Relaxed structures from a DFT study of interstitial F in amorphous InGaZnO4 (cooled at 3 K/ps)

They can include metastable forms and reference structures, such as a clean host or a free molecule. Learned potentials proposed many of the starting structures, and made any amorphous part.

A periodic cell (FGa24In24O96Zn24, charge -1), relaxed in r2SCAN:
169
Lattice="12.8984 0 0 0 12.8984 0 0 0 12.8984" pbc="T T T"
O 9.784 12.018 0.061
Zn 5.848 8.114 0.245
Ga 7.904 12.255 0.196
O 1.474 2.899 0.304
O 4.647 2.152 0.407
O 7.716 4.226 0.428
Zn 8.073 6.22 0.447
O 12.73 7.162 0.371
O 11.254 1.444 0.482
O 11.607 4.084 0.631
O 5.874 12.207 0.565
Ga 10.976 7.703 0.765
O 7.876 1.015 1.063
O 9.812 6.38 1.074
Zn 5.856 4.718 1.237
O 4.931 9.49 1.217
O 7.729 10.67 1.339
Ga 0.899 12.22 1.362
O 6.512 6.743 1.549
In 12.744 2.437 1.589
Zn 10.576 0.017 1.702
In 3.125 3.051 1.714
O 4.037 4.887 1.728
O 2.67 7.721 1.702
O 12.08 11.644 1.716
In 5.834 1.1 1.85
In 8.475 2.795 1.906
O 1.015 5.161 1.897
O 10.752 8.94 2.116
Zn 3.159 9.572 2.105
Ga 6.007 10.665 2.068
O 2.346 11.352 2.052
Zn 10.839 5.04 2.173
Zn 9.038 9.793 2.317
O 0.894 0.846 2.44
In 0.703 7.257 2.385
O 6.534 3.072 2.674
O 4.016 1.502 2.939
Zn 3.509 6.315 2.889
O 11.733 6.527 3.127
O 5.335 12.064 3.107
Zn 3.378 12.55 3.099
O 10.15 1.269 3.196
O 9.499 4.013 3.172
O 0.554 9.158 3.243
O 12.193 3.503 3.32
In 11.776 10.391 3.324
In 6.757 7.512 3.461
O 2.059 3.224 3.601
Ga 0.837 4.58 3.696
O 8.772 8.325 3.738
O 6.263 9.545 3.723
O 9.774 11.179 3.701
O 7.177 0.886 3.93
Ga 10.496 7.542 3.991
O 1.773 6.258 4.066
O 3.294 9.574 4.112
Zn 8.923 0.051 4.243
O 4.78 6.91 4.21
Zn 0.749 0.331 4.273
Ga 11.066 2.447 4.325
Ga 6.375 2.553 4.525
O 7.139 5.809 4.582
O 4.922 3.738 4.825
Ga 6.087 12.479 4.813
In 3.39 2.269 4.899
O 12.814 11.479 4.898
O 2.587 0.151 4.951
In 8.777 4.71 5.046
Ga 4.885 9.617 4.971
In 1.452 9.737 4.991
O 11.075 9.008 5.102
Ga 5.395 5.471 5.175
O 12.413 1.453 5.344
In 9.01 9.92 5.312
O 10.16 6.298 5.387
O 7.628 11.575 5.477
O 5.286 1.198 5.646
O 0.288 4.817 5.71
O 4.885 11.354 5.719
O 10.407 3.415 5.77
O 7.531 3.159 5.856
Ga 1.405 6.367 5.868
O 9.604 0.566 6.088
O 0.682 8.063 6.206
In 11.495 12.526 6.229
Zn 0.575 2.817 6.431
Zn 11.37 5.06 6.39
Ga 3.319 12.068 6.353
O 8.061 8.593 6.592
O 5.18 8.768 6.564
O 2.465 2.858 6.661
O 2.208 10.642 6.742
Zn 9.137 2.274 6.795
O 2.91 6.073 6.789
Ga 11.92 8.79 6.779
O 5.452 5.534 7.02
Zn 9.085 7.063 6.955
O 10.191 10.896 6.987
O 8.589 5.283 7.386
In 8.273 12.174 7.385
Ga 5.261 1.265 7.544
In 4.344 7.245 7.746
Ga 6.66 9.057 7.665
O 3.775 0.182 7.8
In 6.803 4.128 7.812
O 10.755 7.794 7.754
In 3.358 4.269 7.939
O 12.652 9.838 8.137
O 12.223 12.629 8.148
O 6.838 0.629 8.169
O 12.682 2.652 8.21
O 5.059 2.983 8.153
Ga 1.599 9.883 8.319
O 11.377 5.089 8.414
O 7.132 10.655 8.395
O 8.526 2.792 8.51
O 2.785 8.454 8.804
O 1.527 4.955 8.853
O 5.993 7.916 8.954
In 10.923 11.17 9.023
Ga 12.585 1.141 9.229
Ga 12.847 4.18 9.206
Ga 11.305 6.838 9.2
O 9.29 12.568 9.174
In 9.293 4.639 9.334
O 4.004 5.825 9.508
Zn 3.017 12.877 9.516
O 2.256 10.954 9.715
In 8.011 1.204 9.904
O 7.191 4.939 9.869
In 1.976 6.733 9.919
O 12.836 7.245 10.005
O 1.31 0.754 10.068
O 9.818 6.5 10.189
Ga 7.38 10.77 10.212
O 8.992 9.911 10.523
O 11.399 1.335 10.603
In 5.927 6.554 10.563
In 3.642 9.439 10.691
O 3.305 2.851 10.823
O 5.613 10.356 10.827
O 4.385 0.263 10.866
O 11.884 11.189 10.895
Zn 0.95 11.677 10.95
O 6.541 2.253 11.015
O 12.532 4.074 10.994
Zn 9.038 8.03 11.043
O 9.087 3.339 11.061
O 7.371 12.342 11.249
Zn 3.739 4.644 11.326
Ga 4.776 1.961 11.482
Ga 7.199 3.903 11.525
O 1.859 8.522 11.462
Zn 1.737 1.86 11.604
Zn 12.824 8.345 11.621
O 4.511 7.758 11.708
O 2.209 5.736 11.828
Ga 5.154 11.83 11.844
In 10.931 2.962 11.871
O 7.401 7.439 11.913
Zn 11.634 0.009 12.033
O 5.554 4.894 11.973
Zn 10.287 10.464 11.99
O 10.845 8.631 12.054
F 3.441 10.993 12.187
O 0.791 12.765 12.517
In 0.485 5.017 12.777
Zn 2.872 7.349 12.768

A periodic cell (FGa24In24O96Zn24, charge -1), relaxed in HSE06:
169
Lattice="12.8984 0 0 0 12.8984 0 0 0 12.8984" pbc="T T T"
O 9.783 12.034 0.062
Zn 5.844 8.15 0.22
Ga 7.908 12.271 0.205
O 1.485 2.892 0.329
O 4.666 2.153 0.415
O 7.644 4.259 0.419
Zn 8.068 6.248 0.445
O 12.725 7.166 0.382
O 11.255 1.468 0.48
O 11.635 4.085 0.626
O 5.88 12.219 0.567
Ga 10.975 7.712 0.78
O 9.812 6.38 1.045
O 7.876 1.026 1.087
Zn 5.785 4.819 1.114
O 4.928 9.519 1.204
O 7.731 10.685 1.347
Ga 0.884 12.215 1.372
O 6.504 6.785 1.537
In 12.745 2.437 1.59
Zn 10.6 0.034 1.702
In 3.141 3.042 1.713
O 4.014 4.885 1.726
O 2.651 7.726 1.695
O 12.075 11.625 1.731
In 5.827 1.093 1.861
In 8.39 2.854 1.859
O 1.004 5.179 1.902
O 10.733 8.938 2.133
Zn 3.159 9.573 2.105
Ga 6.011 10.671 2.068
O 2.333 11.354 2.06
Zn 10.837 5.038 2.152
O 0.86 0.839 2.448
In 0.691 7.261 2.392
Zn 9.022 9.805 2.357
O 6.514 3.009 2.716
O 4.002 1.49 2.927
Zn 3.488 6.319 2.887
O 9.479 3.996 3.115
O 11.711 6.538 3.105
O 5.352 12.068 3.112
Zn 3.384 12.536 3.109
O 10.245 1.195 3.266
O 12.205 3.49 3.326
O 0.537 9.15 3.263
In 11.766 10.382 3.333
In 6.749 7.5 3.464
O 2.078 3.236 3.59
Ga 0.842 4.575 3.69
O 6.24 9.525 3.708
O 9.773 11.149 3.741
O 8.756 8.318 3.756
O 7.21 0.85 3.99
Ga 10.483 7.539 3.991
O 1.758 6.256 4.065
O 3.288 9.566 4.119
O 4.792 6.873 4.195
Zn 8.958 0.045 4.272
Zn 0.748 0.317 4.281
Ga 11.12 2.409 4.348
Ga 6.388 2.512 4.554
O 7.154 5.802 4.58
O 4.94 3.714 4.844
Ga 6.107 12.455 4.826
In 3.398 2.271 4.879
O 12.799 11.47 4.908
O 2.591 0.155 4.953
In 8.784 4.676 4.997
Ga 4.882 9.619 4.968
In 1.453 9.736 4.989
O 11.069 8.991 5.111
Ga 5.415 5.445 5.162
In 9.027 9.902 5.341
O 12.446 1.445 5.385
O 10.144 6.262 5.359
O 7.624 11.524 5.514
O 5.28 1.184 5.642
O 10.402 3.398 5.747
O 0.287 4.823 5.716
O 4.875 11.351 5.711
O 7.542 3.163 5.863
Ga 1.4 6.37 5.862
O 9.609 0.55 6.136
O 0.694 8.072 6.194
In 11.5 12.524 6.239
Zn 11.359 5.042 6.392
Ga 3.32 12.074 6.351
Zn 0.608 2.824 6.454
O 2.499 2.878 6.64
O 8.087 8.588 6.627
O 5.196 8.761 6.551
O 2.208 10.649 6.732
Zn 9.138 2.279 6.815
O 2.902 6.098 6.791
Ga 11.937 8.791 6.777
Zn 9.097 7.036 6.936
O 5.441 5.526 7.009
O 10.209 10.891 7.007
O 8.601 5.259 7.391
In 8.27 12.15 7.393
Ga 5.247 1.276 7.531
In 4.347 7.253 7.73
O 10.799 7.742 7.709
Ga 6.667 9.053 7.664
O 3.769 0.19 7.798
In 6.81 4.138 7.805
In 3.379 4.295 7.901
O 6.82 0.611 8.141
O 5.07 2.994 8.14
O 12.665 9.841 8.129
O 12.729 2.657 8.232
O 12.215 12.652 8.152
Ga 1.608 9.891 8.312
O 11.385 5.065 8.428
O 7.125 10.644 8.411
O 8.52 2.78 8.547
O 2.791 8.462 8.801
O 1.552 4.956 8.856
O 5.985 7.908 8.935
In 10.929 11.206 9.015
Ga 12.597 1.152 9.241
Ga 12.871 4.188 9.219
Ga 11.314 6.823 9.182
O 9.266 12.556 9.178
In 9.286 4.654 9.335
O 4.002 5.839 9.489
Zn 3.03 12.877 9.526
O 2.255 10.955 9.714
O 7.179 4.954 9.85
In 7.948 1.163 9.868
In 1.976 6.744 9.905
O 12.837 7.228 9.998
O 1.314 0.746 10.084
O 9.81 6.529 10.142
Ga 7.36 10.76 10.227
In 5.915 6.569 10.546
O 11.405 1.357 10.605
O 8.956 9.908 10.558
In 3.626 9.445 10.69
O 3.323 2.834 10.843
O 5.592 10.36 10.833
O 4.405 0.269 10.874
O 11.864 11.205 10.876
Zn 0.935 11.685 10.945
O 6.566 2.262 11.02
O 12.571 4.066 11.006
Zn 9.041 8.028 11.045
O 9.126 3.479 11.106
Zn 3.713 4.65 11.262
O 7.36 12.339 11.255
O 1.85 8.524 11.442
Ga 4.798 1.962 11.498
Ga 7.209 3.927 11.494
Zn 1.749 1.866 11.615
Zn 12.812 8.314 11.621
O 4.501 7.771 11.695
O 2.197 5.745 11.812
In 10.952 2.984 11.865
O 5.533 4.903 11.922
O 7.386 7.436 11.894
Ga 5.151 11.83 11.856
Zn 11.62 0.025 12.032
Zn 10.275 10.475 11.977
O 10.841 8.638 12.072
F 3.433 11.004 12.183
O 0.768 12.748 12.529
In 0.501 5.019 12.789
Zn 2.853 7.36 12.755
